Relaxed point defects in Cu2ZnSnTeSe3 (P1)

Each is one defect in a periodic cell, named by the atoms that it adds and removes. Nearby atoms may have rearranged, and its site needn't be the most stable one. Unless it was free, the lattice is the bulk crystal's, which may come from another functional.

Cu in place of one Te atom (Cu13Se18Sn6Te5Zn6, charge -1), relaxed in r2SCAN+rVV10:
48
Lattice="8.6663 2.8947 5.7506 8.6681 -2.8574 -5.7721 2.9149 8.6818 -5.7888" pbc="T T T"
Se 11.131 5.136 -9.634
Zn 14.236 5.731 -8.575
Zn 9.009 5.855 -8.597
Cu 11.682 2.989 -8.461
Se 7.406 4.289 -7.377
Se 15.688 7.287 -7.421
Se 10.152 1.495 -7.265
Se 10.052 7.456 -7.066
Se 13.139 4.206 -7.005
Cu 8.649 2.809 -5.923
Sn 5.876 5.797 -5.87
Sn 17.658 6.234 -5.859
Cu 14.409 8.577 -5.878
Sn 11.617 5.845 -5.725
Cu 8.48 8.698 -5.733
Sn 11.252 -0.202 -5.538
Te 15.937 4.382 -4.385
Cu 9.621 -1.727 -4.279
Se 12.966 1.424 -4.347
Se 7.347 1.488 -4.312
Te 4.183 4.251 -4.293
Se 13.165 7.279 -4.264
Te 9.903 4.287 -4.238
Se 7.158 7.351 -4.245
Zn 11.643 2.847 -2.89
Cu 14.494 5.824 -2.871
Zn 11.592 8.495 -2.864
Cu 14.226 0.086 -2.83
Zn 5.757 2.749 -2.8
Cu 8.459 5.876 -2.839
Cu 8.439 0.204 -2.662
Se 15.923 1.385 -1.658
Se 12.996 4.434 -1.561
Se 10.086 7.116 -1.565
Se 12.966 10.149 -1.611
Se 10.2 1.344 -1.516
Se 7.12 4.36 -1.516
Se 4.237 1.371 -1.422
Cu 11.248 11.272 -0.403
Cu 11.466 5.717 -0.168
Sn 14.517 2.918 -0.105
Sn 8.697 2.904 -0.05
Cu 5.819 5.582 0.088
Se 10.263 4.335 1.421
Te 12.946 1.299 1.498
Te 7.06 1.399 1.582
Zn 8.808 5.772 2.825
Cu 11.523 2.911 2.896

Cu in place of one Zn atom (Cu13Se18Sn6Te6Zn5, charge -1), loosely relaxed in r2SCAN+rVV10:
48
Lattice="8.6663 2.8947 5.7506 8.6681 -2.8574 -5.7721 2.9149 8.6818 -5.7888" pbc="T T T"
Cu 11.503 3.004 -8.591
Zn 8.76 5.758 -8.637
Se 10.089 1.557 -7.277
Se 7.297 4.273 -7.3
Se 13.08 4.289 -7.292
Se 10.094 7.335 -7.305
Se 15.874 7.355 -7.304
Cu 8.63 2.88 -5.854
Cu 8.632 8.626 -5.884
Cu 14.38 8.639 -5.902
Sn 11.608 5.839 -5.802
Sn 5.864 5.852 -5.819
Te 9.986 -1.47 -4.266
Se 7.365 1.528 -4.286
Se 13.106 1.583 -4.264
Te 4.217 4.28 -4.263
Te 15.772 4.311 -4.277
Se 7.364 7.304 -4.3
Se 13.14 7.307 -4.313
Se 18.923 7.331 -4.312
Te 10.037 4.242 -4.224
Cu 8.629 5.853 -2.864
Zn 5.872 8.62 -2.863
Zn 11.653 8.618 -2.878
Cu 8.611 0.108 -2.796
Cu 14.354 0.13 -2.841
Zn 5.879 2.833 -2.848
Cu 11.643 2.842 -2.842
Cu 14.369 5.871 -2.82
Se 10.202 1.394 -1.561
Se 12.937 4.414 -1.577
Se 4.389 1.359 -1.531
Se 15.935 1.403 -1.527
Se 7.205 4.425 -1.516
Se 10.182 7.142 -1.543
Se 12.978 10.221 -1.543
Sn 8.768 2.919 -0.071
Sn 14.493 3.021 -0.079
Cu 5.724 5.69 -0.092
Cu 11.537 5.721 -0.131
Sn 8.755 8.73 -0.06
Cu 11.513 11.517 -0.123
Sn 3.01 2.971 -0.016
Te 7.082 1.394 1.512
Te 12.877 1.407 1.469
Se 10.237 4.415 1.455
Cu 11.482 2.973 2.916
Zn 8.758 5.72 2.91

Cu in place of one Sn atom (Cu13Se18Sn5Te6Zn6, charge -3), relaxed in r2SCAN+rVV10:
48
Lattice="8.6663 2.8947 5.7506 8.6681 -2.8574 -5.7721 2.9149 8.6818 -5.7888" pbc="T T T"
Zn 14.413 5.816 -8.709
Cu 11.45 2.981 -8.553
Zn 8.779 5.752 -8.642
Se 7.314 4.263 -7.304
Se 13.09 4.255 -7.301
Se 15.872 7.342 -7.344
Se 10.061 7.357 -7.28
Se 10.203 1.494 -7.178
Cu 8.675 2.816 -5.92
Sn 11.635 5.84 -5.863
Cu 14.409 8.633 -5.919
Sn 5.863 5.855 -5.816
Sn 17.391 5.911 -5.798
Te 10.113 -1.336 -4.38
Se 13.038 1.441 -4.378
Se 7.354 1.553 -4.292
Te 10.009 4.291 -4.259
Te 15.769 4.256 -4.295
Se 7.343 7.318 -4.28
Se 13.129 7.317 -4.316
Se 18.95 7.347 -4.319
Te 4.23 4.294 -4.22
Cu 8.598 0.024 -2.884
Cu 14.34 0.173 -2.86
Zn 11.737 2.773 -2.93
Cu 14.399 5.869 -2.861
Zn 11.639 8.649 -2.867
Zn 5.793 2.715 -2.757
Zn 17.497 2.979 -2.758
Cu 8.595 5.865 -2.833
Se 10.146 1.363 -1.566
Se 15.955 1.405 -1.541
Se 7.185 4.407 -1.524
Se 12.952 4.452 -1.519
Se 10.166 7.168 -1.516
Se 12.967 10.24 -1.533
Se 4.295 1.462 -1.399
Cu 5.644 -0.017 -0.113
Cu 17.322 0.063 -0.055
Cu 2.982 2.975 -0.058
Sn 14.54 2.984 -0.059
Cu 5.672 5.636 -0.071
Cu 11.506 5.75 -0.07
Sn 8.771 2.968 -0.043
Te 7.073 1.405 1.503
Te 12.859 1.406 1.482
Se 10.242 4.423 1.517
Cu 11.545 3.016 2.987

Cu in place of one Sn atom (Cu13Se18Sn5Te6Zn6, charge -2, atomic moments summing to 0.8 μB), relaxed in r2SCAN+rVV10:
48
Lattice="8.6663 2.8947 5.7506 8.6681 -2.8574 -5.7721 2.9149 8.6818 -5.7888" pbc="T T T"
Cu 11.454 2.977 -8.556
Zn 8.778 5.757 -8.642
Se 7.313 4.268 -7.303
Se 13.08 4.262 -7.302
Se 15.875 7.345 -7.335
Se 10.075 7.359 -7.288
Se 10.182 1.5 -7.183
Cu 8.665 2.82 -5.911
Cu 14.408 8.634 -5.914
Sn 5.862 5.847 -5.816
Sn 11.634 5.852 -5.849
Sn 17.397 5.894 -5.813
Te 10.116 -1.319 -4.379
Se 13.018 1.415 -4.351
Se 7.352 1.549 -4.292
Te 9.997 4.294 -4.261
Te 15.755 4.255 -4.3
Se 7.35 7.312 -4.292
Se 13.135 7.317 -4.314
Se 18.956 7.349 -4.316
Te 4.225 4.287 -4.23
Cu 8.612 0.032 -2.876
Zn 11.71 2.787 -2.916
Cu 14.405 5.872 -2.857
Zn 11.642 8.646 -2.87
Zn 5.77 8.67 -2.937
Cu 14.358 0.176 -2.845
Zn 5.795 2.723 -2.776
Zn 17.498 2.972 -2.789
Cu 8.587 5.864 -2.829
Se 10.144 1.375 -1.547
Se 15.966 1.415 -1.537
Se 7.173 4.408 -1.521
Se 12.954 4.449 -1.529
Se 10.169 7.16 -1.523
Se 12.979 10.238 -1.534
Se 4.307 1.46 -1.399
Cu 5.66 -0.017 -0.113
Cu 2.991 2.988 -0.076
Sn 14.53 2.986 -0.057
Cu 5.653 5.622 -0.058
Cu 11.505 5.74 -0.079
Sn 8.756 2.972 -0.035
Te 7.076 1.405 1.506
Te 12.859 1.407 1.485
Se 10.247 4.415 1.509
Cu 11.552 3.019 2.986
Cu 8.654 2.909 5.715

Zn in place of one Se atom (Cu12Se17Sn6Te6Zn7, charge +2), loosely relaxed in r2SCAN+rVV10:
48
Lattice="8.6663 2.8947 5.7506 8.6681 -2.8574 -5.7721 2.9149 8.6818 -5.7888" pbc="T T T"
Cu 11.444 2.972 -8.62
Zn 8.783 5.765 -8.617
Se 13.014 4.28 -7.357
Se 10.096 1.527 -7.289
Se 7.326 4.266 -7.303
Se 15.773 7.335 -7.311
Se 10.117 7.363 -7.303
Cu 8.645 2.828 -5.896
Cu 8.58 8.601 -5.92
Cu 14.363 8.628 -5.865
Sn 5.849 5.827 -5.847
Sn 11.63 5.88 -5.824
Te 10.034 -1.425 -4.348
Se 7.4 1.515 -4.295
Te 10.039 4.222 -4.278
Te 4.203 4.275 -4.272
Te 15.695 4.273 -4.253
Se 7.376 7.248 -4.328
Se 13.089 7.349 -4.285
Se 18.896 7.328 -4.329
Zn 13.53 1.724 -4.152
Zn 5.84 8.581 -2.969
Zn 5.806 2.72 -2.912
Zn 11.585 8.651 -2.85
Cu 8.658 0.068 -2.839
Cu 8.6 5.802 -2.843
Cu 14.392 5.947 -2.842
Zn 11.669 2.927 -2.717
Cu 14.508 -0.012 -2.595
Se 4.339 1.293 -1.566
Se 7.139 4.353 -1.581
Se 10.127 7.139 -1.553
Se 10.185 1.378 -1.522
Se 15.957 1.457 -1.501
Se 13.007 4.529 -1.482
Se 12.947 10.228 -1.534
Cu 5.875 5.867 -0.316
Sn 8.714 2.95 -0.061
Cu 11.474 5.754 -0.097
Sn 8.707 8.729 -0.081
Cu 11.488 11.511 -0.106
Sn 14.5 2.998 0.005
Sn 3.152 3.056 -0.023
Se 10.216 4.408 1.442
Te 6.987 1.406 1.477
Te 12.847 1.385 1.505
Cu 11.42 2.95 2.887
Zn 8.774 5.725 2.889

Zn in place of one Se atom (Cu12Se17Sn6Te6Zn7, charge -2), relaxed in r2SCAN+rVV10:
48
Lattice="8.6663 2.8947 5.7506 8.6681 -2.8574 -5.7721 2.9149 8.6818 -5.7888" pbc="T T T"
Se 10.442 4.813 -10.076
Cu 11.377 3.111 -8.713
Zn 8.853 5.827 -8.606
Se 10.023 1.58 -7.466
Se 13.046 4.372 -7.479
Se 7.34 4.228 -7.382
Se 10.152 7.403 -7.221
Se 15.88 7.162 -7.062
Cu 8.701 2.864 -5.927
Sn 5.886 5.832 -5.902
Sn 11.693 5.837 -5.803
Cu 14.416 8.6 -5.828
Sn 17.554 5.721 -5.39
Te 10.394 -1.127 -4.393
Se 7.423 7.254 -4.374
Se 7.439 1.515 -4.323
Te 15.206 3.899 -4.325
Te 4.221 4.357 -4.259
Te 10.21 4.084 -4.24
Se 13.095 7.354 -4.234
Zn 13.597 1.817 -3.904
Cu 8.73 5.787 -2.99
Cu 8.679 0.018 -2.876
Zn 5.858 2.737 -2.945
Zn 17.187 2.927 -2.925
Zn 5.989 8.722 -2.947
Cu 14.3 5.819 -2.81
Zn 11.546 8.678 -2.847
Zn 11.816 2.605 -2.537
Cu 14.298 0.061 -2.378
Se 7.211 4.381 -1.683
Se 4.376 1.394 -1.574
Se 10.146 7.163 -1.609
Se 12.964 10.255 -1.546
Se 10.076 1.34 -1.382
Se 15.991 1.41 -1.388
Se 12.903 4.505 -1.319
Cu 5.447 5.474 -0.489
Sn 3.413 3.481 -0.192
Cu 5.723 0.04 -0.083
Cu 0.266 0.208 -0.024
Sn 8.646 2.998 -0.007
Sn 14.506 2.988 0.014
Cu 11.397 5.858 -0.041
Se 10.121 4.49 1.491
Te 12.839 1.421 1.554
Te 6.901 1.563 1.614
Cu 11.41 3.044 2.905

Zn in place of one Se atom (Cu12Se17Sn6Te6Zn7, charge -4), relaxed in r2SCAN+rVV10:
48
Lattice="8.6663 2.8947 5.7506 8.6681 -2.8574 -5.7721 2.9149 8.6818 -5.7888" pbc="T T T"
Zn 8.82 5.723 -8.701
Zn 14.597 5.878 -8.538
Se 13.096 4.208 -7.367
Se 7.355 4.318 -7.279
Se 10.129 7.326 -7.339
Se 10.116 1.494 -7.234
Se 15.836 7.443 -7.15
Cu 8.59 2.748 -5.897
Sn 11.624 5.782 -5.885
Cu 14.27 2.806 -5.808
Sn 11.769 0.125 -5.627
Sn 5.845 5.846 -5.551
Te 4.003 3.878 -4.489
Te 9.85 4.342 -4.361
Se 12.992 7.463 -4.443
Te 9.975 -1.562 -4.272
Se 19.024 7.302 -4.309
Se 7.436 1.518 -4.173
Se 7.489 7.557 -4.208
Te 15.463 4.146 -3.952
Se 12.975 1.845 -3.948
Cu 14.612 6.405 -3.172
Zn 5.779 2.812 -2.898
Cu 2.871 5.658 -2.929
Cu 8.713 0.063 -2.78
Cu 14.309 0.22 -2.759
Cu 8.52 5.905 -2.812
Zn 11.485 8.656 -2.836
Zn 11.37 3.333 -2.476
Zn 13.481 4.435 -2.055
Se 13.08 10.099 -1.672
Se 4.337 1.319 -1.564
Se 10.237 7.041 -1.552
Se 16.117 1.202 -1.465
Se 7.053 4.434 -1.52
Se 10.071 1.535 -1.443
Cu 11.662 5.254 -0.737
Cu 5.708 -0.087 -0.281
Sn 14.698 3.073 -0.197
Cu 11.465 0.15 -0.076
Cu 11.704 11.285 -0.145
Sn 8.696 8.582 0.079
Sn 8.571 3.001 0.223
Se 10.387 4.619 1.341
Te 13.012 1.494 1.446
Te 6.769 1.269 1.578
Cu 11.444 3.016 2.788
Zn 8.807 5.629 2.987

Zn in place of one Se atom (Cu12Se17Sn6Te6Zn7, charge +1, atomic moments summing to 0.7 μB), relaxed in r2SCAN+rVV10:
48
Lattice="8.6663 2.8947 5.7506 8.6681 -2.8574 -5.7721 2.9149 8.6818 -5.7888" pbc="T T T"
Cu 11.434 2.992 -8.62
Zn 8.782 5.769 -8.618
Se 13.021 4.292 -7.364
Se 10.073 1.538 -7.312
Se 7.329 4.271 -7.301
Se 15.78 7.325 -7.304
Se 10.127 7.36 -7.308
Cu 8.646 2.838 -5.89
Cu 8.587 8.6 -5.925
Cu 14.352 8.622 -5.875
Sn 5.845 5.825 -5.848
Sn 11.624 5.861 -5.817
Sn 17.36 5.87 -5.83
Te 10.1 -1.381 -4.375
Se 7.398 1.513 -4.3
Te 10.075 4.195 -4.256
Te 4.201 4.289 -4.252
Te 15.668 4.255 -4.256
Se 7.381 7.247 -4.335
Se 13.077 7.348 -4.281
Se 18.895 7.34 -4.341
Zn 13.489 1.726 -4.11
Zn 5.847 8.596 -2.978
Cu 8.657 0.055 -2.862
Zn 5.803 2.706 -2.912
Cu 8.606 5.786 -2.863
Zn 11.562 8.647 -2.852
Cu 14.382 5.943 -2.838
Zn 11.749 2.869 -2.701
Cu 14.502 0.011 -2.571
Se 4.34 1.267 -1.604
Se 7.144 4.342 -1.591
Se 10.167 1.377 -1.527
Se 15.974 1.456 -1.47
Se 10.106 7.14 -1.545
Se 12.936 10.213 -1.54
Se 12.992 4.552 -1.443
Cu 5.858 5.839 -0.32
Sn 8.71 2.942 -0.056
Sn 3.226 3.117 -0.087
Cu 11.449 5.778 -0.078
Cu 11.532 11.528 -0.081
Sn 14.496 3.005 -0.001
Se 10.199 4.407 1.449
Te 6.971 1.426 1.484
Te 12.846 1.367 1.486
Cu 11.404 2.924 2.873
Zn 8.761 5.73 2.9

Zn in place of one Te atom (Cu12Se18Sn6Te5Zn7, charge -2), loosely relaxed in r2SCAN+rVV10:
48
Lattice="8.6663 2.8947 5.7506 8.6681 -2.8574 -5.7721 2.9149 8.6818 -5.7888" pbc="T T T"
Zn 8.571 5.664 -8.714
Cu 11.576 3.076 -8.611
Se 15.976 7.274 -7.399
Se 10.131 1.731 -7.251
Se 7.156 4.238 -7.296
Se 9.871 7.197 -7.265
Se 13.143 4.187 -7.184
Cu 14.387 8.482 -6.022
Cu 8.587 2.916 -5.862
Sn 11.614 5.801 -5.849
Sn 5.887 5.935 -5.764
Sn 11.406 -0.027 -5.702
Cu 8.755 -2.78 -5.647
Se 13.218 1.437 -4.363
Se 7.244 1.554 -4.354
Te 4.242 4.317 -4.291
Te 15.795 4.366 -4.27
Se 13.082 7.307 -4.329
Se 7.395 7.42 -4.285
Se 18.953 7.419 -4.287
Te 9.968 4.294 -4.218
Zn 9.955 -1.335 -3.827
Zn 11.59 2.588 -3.007
Zn 5.701 8.562 -2.895
Zn 11.637 8.757 -2.898
Cu 14.543 0.126 -2.834
Zn 17.462 3.046 -2.756
Cu 14.243 5.816 -2.848
Cu 8.599 5.95 -2.823
Cu 8.077 0.09 -2.733
Zn 5.879 2.942 -2.748
Se 10.293 0.651 -2.18
Se 12.825 4.314 -1.593
Se 10.265 7.175 -1.554
Se 4.423 1.452 -1.486
Se 7.299 4.445 -1.491
Se 13.017 10.346 -1.46
Se 16.064 1.439 -1.417
Sn 9.278 2.948 -0.276
Cu 5.798 0.096 -0.057
Sn 14.415 2.934 -0.072
Cu 11.521 5.721 -0.094
Sn 8.827 8.745 -0.071
Cu 5.854 5.62 -0.044
Te 12.686 1.387 1.405
Te 7.304 1.568 1.368
Se 10.235 4.605 1.622
Cu 11.505 3.09 2.945

Zn in place of one Te atom (Cu12Se18Sn6Te5Zn7, charge -4), relaxed in r2SCAN+rVV10:
48
Lattice="8.6663 2.8947 5.7506 8.6681 -2.8574 -5.7721 2.9149 8.6818 -5.7888" pbc="T T T"
Se 10.413 4.471 -9.691
Zn 8.672 5.741 -8.657
Cu 11.648 2.932 -8.323
Se 15.641 7.355 -7.69
Se 7.166 4.254 -7.336
Se 9.894 7.366 -7.265
Se 13.271 4.215 -7.151
Se 10.177 1.558 -7.053
Cu 8.571 2.913 -5.915
Sn 11.627 5.844 -5.947
Sn 5.869 5.868 -5.756
Cu 20.094 8.564 -5.741
Sn 11.514 -0.143 -5.411
Se 7.214 1.585 -4.383
Se 13.307 1.574 -4.368
Se 13.108 7.343 -4.392
Te 9.984 4.305 -4.319
Te 15.998 4.478 -4.315
Se 7.364 7.364 -4.287
Te 4.188 4.297 -4.239
Zn 9.63 -1.603 -3.958
Zn 11.673 2.723 -3.041
Cu 14.303 5.819 -2.964
Zn 5.633 8.569 -3.023
Cu 8.223 0.057 -2.916
Cu 8.612 5.888 -2.852
Zn 11.628 8.626 -2.877
Cu 14.446 0.14 -2.806
Zn 5.828 2.883 -2.754
Zn 17.502 3.054 -2.746
Se 10.165 1.011 -2.08
Se 12.877 4.395 -1.598
Se 10.262 7.092 -1.567
Se 4.412 1.414 -1.459
Se 16.05 1.385 -1.454
Se 7.272 4.418 -1.523
Se 12.979 10.274 -1.45
Cu 11.409 -0.108 -0.316
Sn 8.93 9.115 -0.27
Sn 9.172 2.945 -0.2
Sn 14.44 2.932 -0.122
Cu 11.515 5.702 -0.087
Cu 5.742 0.086 0.016
Cu 6.023 5.74 -0.014
Te 12.729 1.345 1.385
Te 7.251 1.513 1.471
Se 10.302 4.588 1.676
Cu 11.524 3.003 2.98

Zn in place of one Cu atom (Cu11Se18Sn6Te6Zn7, charge +1), loosely relaxed in r2SCAN+rVV10:
48
Lattice="8.6663 2.8947 5.7506 8.6681 -2.8574 -5.7721 2.9149 8.6818 -5.7888" pbc="T T T"
Cu 11.506 3.008 -8.597
Zn 8.762 5.749 -8.616
Se 10.092 1.574 -7.282
Se 7.294 4.272 -7.296
Se 13.074 4.283 -7.296
Se 10.094 7.339 -7.3
Se 15.856 7.331 -7.282
Cu 8.612 2.849 -5.878
Cu 8.594 8.608 -5.908
Cu 14.387 8.658 -5.889
Sn 5.865 5.846 -5.814
Sn 11.638 5.864 -5.823
Se 7.352 1.526 -4.303
Se 13.087 1.577 -4.32
Te 4.211 4.29 -4.269
Te 9.982 4.298 -4.282
Te 15.764 4.32 -4.281
Se 7.364 7.307 -4.304
Se 13.143 7.321 -4.314
Se 18.932 7.344 -4.301
Te 9.971 -1.474 -4.246
Zn 14.393 0.113 -2.852
Zn 5.863 2.841 -2.872
Zn 5.857 8.592 -2.889
Cu 8.578 0.104 -2.821
Zn 11.605 2.88 -2.83
Cu 8.601 5.872 -2.844
Cu 14.389 5.901 -2.843
Zn 11.687 8.603 -2.828
Se 4.396 1.359 -1.543
Se 10.147 1.383 -1.526
Se 15.974 1.431 -1.502
Se 7.179 4.44 -1.539
Se 12.967 4.461 -1.542
Se 10.178 7.141 -1.547
Se 12.985 10.226 -1.532
Sn 2.945 2.908 -0.07
Sn 8.753 3.009 -0.069
Cu 5.747 5.726 -0.112
Cu 11.511 5.739 -0.115
Cu 11.527 11.499 -0.109
Sn 14.472 2.999 -0.03
Sn 8.797 8.724 -0.037
Te 7.13 1.334 1.457
Te 12.853 1.393 1.505
Se 10.252 4.422 1.471
Cu 11.474 2.978 2.934
Zn 8.777 5.761 2.877

Zn in place of one Sn atom (Cu12Se18Sn5Te6Zn7, charge -2), relaxed in r2SCAN+rVV10:
48
Lattice="8.6663 2.8947 5.7506 8.6681 -2.8574 -5.7721 2.9149 8.6818 -5.7888" pbc="T T T"
Cu 11.465 2.989 -8.563
Zn 8.777 5.755 -8.638
Se 7.3 4.271 -7.303
Se 13.083 4.273 -7.308
Se 15.877 7.343 -7.332
Se 10.076 7.354 -7.286
Se 10.164 1.515 -7.196
Cu 8.642 2.829 -5.895
Sn 11.636 5.851 -5.851
Cu 14.413 8.635 -5.911
Sn 5.863 5.852 -5.81
Sn 17.4 5.896 -5.805
Se 13.062 1.472 -4.368
Te 10.061 -1.381 -4.344
Se 7.339 1.552 -4.285
Te 9.998 4.293 -4.262
Te 15.784 4.265 -4.284
Se 7.352 7.315 -4.288
Se 13.136 7.314 -4.317
Se 18.941 7.343 -4.319
Te 4.219 4.287 -4.237
Cu 8.598 0.067 -2.861
Cu 14.348 0.147 -2.86
Zn 11.703 2.79 -2.92
Cu 14.397 5.868 -2.859
Zn 11.652 8.639 -2.867
Zn 5.789 8.664 -2.923
Zn 5.805 2.759 -2.776
Cu 8.6 5.871 -2.833
Se 10.155 1.375 -1.549
Se 15.946 1.397 -1.544
Se 7.188 4.419 -1.524
Se 12.957 4.441 -1.53
Se 10.172 7.166 -1.523
Se 12.981 10.229 -1.535
Se 4.324 1.441 -1.425
Cu 5.673 -0.022 -0.095
Sn 14.532 2.978 -0.059
Cu 5.692 5.676 -0.085
Cu 11.505 5.736 -0.092
Zn 2.973 2.965 -0.036
Sn 8.76 2.971 -0.042
Te 7.091 1.402 1.507
Te 12.86 1.408 1.489
Se 10.242 4.421 1.501
Cu 11.524 3.012 2.974
Zn 8.818 5.793 3
Cu 8.636 2.888 5.689

Zn in place of one Sn atom (Cu12Se18Sn5Te6Zn7, charge -1, atomic moments summing to 0.8 μB), relaxed in r2SCAN+rVV10:
48
Lattice="8.6663 2.8947 5.7506 8.6681 -2.8574 -5.7721 2.9149 8.6818 -5.7888" pbc="T T T"
Cu 11.471 2.988 -8.562
Zn 8.773 5.759 -8.641
Se 7.306 4.27 -7.299
Se 13.082 4.271 -7.301
Se 10.074 7.362 -7.285
Se 15.876 7.355 -7.331
Se 10.151 1.523 -7.205
Cu 8.643 2.827 -5.885
Cu 14.41 8.634 -5.905
Cu 8.591 8.654 -5.873
Sn 5.865 5.848 -5.814
Sn 11.634 5.858 -5.85
Se 13.056 1.459 -4.359
Te 10.06 -1.371 -4.347
Se 7.341 1.544 -4.286
Te 9.993 4.297 -4.263
Te 15.77 4.271 -4.282
Se 7.351 7.311 -4.285
Se 13.139 7.313 -4.314
Se 18.94 7.338 -4.311
Te 4.22 4.286 -4.237
Cu 8.605 0.063 -2.858
Cu 14.36 0.159 -2.852
Zn 11.698 2.8 -2.922
Zn 11.654 8.639 -2.872
Zn 5.792 8.665 -2.926
Zn 5.809 2.757 -2.786
Cu 8.598 5.869 -2.829
Cu 14.401 5.874 -2.85
Se 10.159 1.373 -1.547
Se 15.961 1.401 -1.537
Se 7.181 4.423 -1.52
Se 12.955 4.446 -1.534
Se 10.177 7.158 -1.526
Se 12.983 10.237 -1.529
Se 4.332 1.433 -1.421
Zn 2.971 2.968 -0.075
Sn 14.523 2.978 -0.061
Cu 5.687 5.669 -0.072
Cu 11.508 5.734 -0.088
Sn 8.737 8.75 -0.052
Sn 8.754 2.967 -0.047
Te 7.087 1.402 1.513
Te 12.856 1.41 1.49
Se 10.248 4.411 1.494
Cu 11.528 3.012 2.977
Zn 8.821 5.791 2.97
Cu 8.627 2.875 5.703

Sn in place of one Se atom (Cu12Se17Sn7Te6Zn6, charge -2), loosely relaxed in r2SCAN+rVV10:
48
Lattice="8.6663 2.8947 5.7506 8.6681 -2.8574 -5.7721 2.9149 8.6818 -5.7888" pbc="T T T"
Zn 8.871 5.786 -8.663
Cu 11.495 2.943 -8.581
Se 10.085 1.478 -7.31
Se 7.442 4.333 -7.277
Se 13.068 4.256 -7.295
Se 10.116 7.353 -7.255
Se 15.866 7.362 -7.309
Cu 8.609 2.73 -5.893
Cu 8.618 8.629 -5.863
Cu 14.362 2.868 -5.804
Sn 5.905 5.843 -5.849
Sn 11.635 5.831 -5.806
Se 13.146 7.447 -4.463
Te 9.967 -1.558 -4.284
Se 7.403 1.461 -4.258
Te 9.94 4.237 -4.34
Se 7.352 7.313 -4.286
Se 18.934 7.268 -4.309
Se 13.055 1.566 -4.242
Te 4.273 4.276 -4.247
Te 15.554 4.32 -4.073
Zn 5.933 2.786 -2.862
Cu 8.619 5.842 -2.869
Cu 14.489 6.267 -2.918
Zn 11.665 8.615 -2.922
Cu 8.621 0.017 -2.826
Cu 14.358 0.145 -2.823
Zn 17.311 2.817 -2.819
Zn 11.595 2.878 -2.776
Zn 5.869 8.635 -2.822
Sn 12.943 4.736 -1.703
Se 4.418 1.312 -1.577
Se 10.234 7.131 -1.628
Se 13.009 10.188 -1.58
Se 15.982 1.287 -1.456
Se 10.112 1.376 -1.546
Se 7.156 4.473 -1.495
Cu 11.569 0.079 -0.169
Sn 14.493 3.052 -0.184
Sn 8.722 2.967 -0.064
Cu 11.539 11.381 -0.116
Sn 3.006 2.885 -0.02
Cu 11.373 5.866 0.004
Sn 8.684 8.599 -0.024
Te 7.065 1.419 1.508
Te 12.962 1.401 1.483
Se 10.199 4.425 1.487
Cu 11.5 2.95 2.877

Sn in place of one Se atom (Cu12Se17Sn7Te6Zn6, charge -1, atomic moments summing to 0.7 μB), relaxed in r2SCAN+rVV10:
48
Lattice="8.6663 2.8947 5.7506 8.6681 -2.8574 -5.7721 2.9149 8.6818 -5.7888" pbc="T T T"
Zn 8.837 5.777 -8.663
Cu 11.483 2.954 -8.567
Se 10.075 1.487 -7.301
Se 7.396 4.316 -7.26
Se 13.069 4.259 -7.295
Se 10.112 7.348 -7.275
Se 15.851 7.375 -7.308
Cu 8.594 2.728 -5.882
Cu 8.629 8.627 -5.876
Sn 11.634 5.84 -5.823
Sn 17.329 5.824 -5.795
Sn 5.888 5.863 -5.824
Se 13.098 7.438 -4.402
Te 9.965 -1.55 -4.259
Se 13.071 1.496 -4.303
Te 9.919 4.271 -4.347
Se 7.367 7.321 -4.288
Se 18.918 7.264 -4.305
Se 7.413 1.462 -4.235
Te 4.274 4.296 -4.214
Te 15.624 4.29 -4.143
Cu 14.528 6.238 -2.979
Zn 11.613 2.855 -2.926
Zn 11.622 8.64 -2.86
Cu 8.651 0.044 -2.784
Cu 14.371 0.13 -2.82
Zn 5.931 2.786 -2.85
Cu 8.619 5.863 -2.846
Zn 5.875 8.623 -2.83
Sn 12.914 4.702 -1.717
Se 4.41 1.307 -1.576
Se 13.005 10.206 -1.564
Se 15.979 1.291 -1.458
Se 10.176 1.401 -1.546
Se 7.178 4.455 -1.503
Se 10.172 7.164 -1.542
Sn 14.516 3.058 -0.158
Cu 11.532 0.035 -0.129
Sn 2.972 2.854 -0.053
Sn 8.743 2.963 -0.066
Cu 5.699 5.705 -0.058
Cu 11.538 11.397 -0.096
Cu 11.432 5.876 -0.004
Te 7.076 1.415 1.498
Te 12.954 1.407 1.469
Se 10.229 4.428 1.463
Cu 11.495 2.948 2.87
Zn 8.679 5.649 2.951

Sn in place of one Te atom (Cu12Se18Sn7Te5Zn6, charge -2), relaxed in r2SCAN+rVV10:
48
Lattice="8.6663 2.8947 5.7506 8.6681 -2.8574 -5.7721 2.9149 8.6818 -5.7888" pbc="T T T"
Zn 8.605 5.711 -8.667
Cu 11.58 3.073 -8.535
Se 7.162 4.255 -7.289
Se 16.015 7.31 -7.322
Se 10.161 1.667 -7.206
Se 13.179 4.287 -7.243
Se 9.905 7.257 -7.246
Cu 14.386 8.523 -6.005
Cu 8.592 2.908 -5.878
Sn 11.625 5.828 -5.847
Sn 11.569 -0.004 -5.696
Sn 5.884 5.931 -5.74
Se 13.25 1.509 -4.389
Se 7.205 1.615 -4.352
Te 4.208 4.33 -4.263
Se 7.453 7.337 -4.258
Se 13.093 7.333 -4.314
Te 10.006 4.262 -4.238
Te 15.795 4.357 -4.242
Se 18.911 7.359 -4.241
Sn 9.88 -1.489 -4.072
Zn 11.622 2.596 -2.974
Cu 8.138 -0.005 -2.937
Cu 14.47 0.104 -2.873
Zn 5.909 8.688 -2.903
Zn 5.854 2.961 -2.758
Zn 17.484 3.016 -2.764
Cu 14.253 5.837 -2.845
Cu 8.662 5.879 -2.797
Zn 11.655 8.743 -2.848
Se 10.214 0.757 -2.074
Se 12.833 4.336 -1.583
Se 4.44 1.42 -1.495
Se 15.939 1.472 -1.543
Se 7.295 4.43 -1.477
Se 10.259 7.17 -1.527
Se 12.986 10.352 -1.419
Sn 9.206 2.907 -0.249
Cu 17.129 0.056 -0.055
Sn 14.421 2.966 -0.069
Cu 5.848 5.722 -0.112
Cu 11.519 5.709 -0.08
Cu 5.755 0.063 -0.01
Sn 8.824 8.725 -0.034
Te 12.717 1.387 1.431
Te 7.279 1.517 1.411
Se 10.249 4.57 1.617
Cu 11.489 3.048 2.972
